Relaxed structures from a DFT study of the aqueous equilibrium [AuBr2(H2O)2]⁺ + Br⁻ ⇌ [AuBr3(H2O)] + H2O

They can include metastable forms and fragments. Learned potentials proposed many of the starting structures.

A dissolved species (1 Au, 3 Br, 2 H and 1 O atoms, singlet), relaxed in B3LYP-D4 in a continuum of water:
7
pbc="F F F"
Au -0.433 -0.152 0.533
Br -2.109 -0.448 2.248
Br 0.883 1.348 2.001
Br -1.677 -1.628 -1.019
O 1.086 0.049 -0.948
H 0.755 -0.104 -1.855
H 1.496 0.935 -0.959

A dissolved species with 12 outer waters (1 Au, 3 Br, 26 H and 13 O atoms, singlet), relaxed in B3LYP-D4 in a continuum of water:
43
pbc="F F F"
Au -0.045 3.715 2.338
Br -0.713 4.9 4.352
Br 2.318 3.734 3.098
Br -2.41 3.643 1.579
O 0.511 2.654 0.642
H -0.078 2.786 -0.192
H 1.485 2.758 0.331
O -0.83 2.836 -1.522
H -1.765 3.058 -1.386
H -0.824 1.899 -1.857
O -1.87 -3.546 -0.453
H -2.217 -2.628 -0.589
H -2.457 -4.132 -0.98
O -2.413 0.054 1.786
H -1.431 -0.03 1.824
H -2.565 1.014 1.775
O 3.578 0.14 0.007
H 2.828 -0.353 -0.418
H 4.394 -0.223 -0.367
O -0.73 0.25 -2.284
H 0.054 -0.194 -1.858
H -0.67 0.049 -3.23
O -2.772 -0.967 -0.782
H -2.674 -0.564 0.113
H -2.096 -0.522 -1.339
O 2.899 2.752 -0.28
H 3.511 3.293 0.243
H 3.232 1.82 -0.196
O 0.734 -3.614 -1.168
H 0.788 -3.89 -2.096
H -0.238 -3.628 -0.949
O 2.816 0.151 2.695
H 2.804 1.091 2.94
H 3.208 0.137 1.791
O 0.316 -0.004 1.5
H 0.344 0.922 1.176
H 1.115 -0.063 2.075
O -3.473 -5.315 -1.922
H -4.404 -5.285 -1.649
H -3.495 -5.107 -2.87
O 1.252 -0.946 -0.884
H 1.122 -1.922 -0.995
H 0.861 -0.724 -0.002
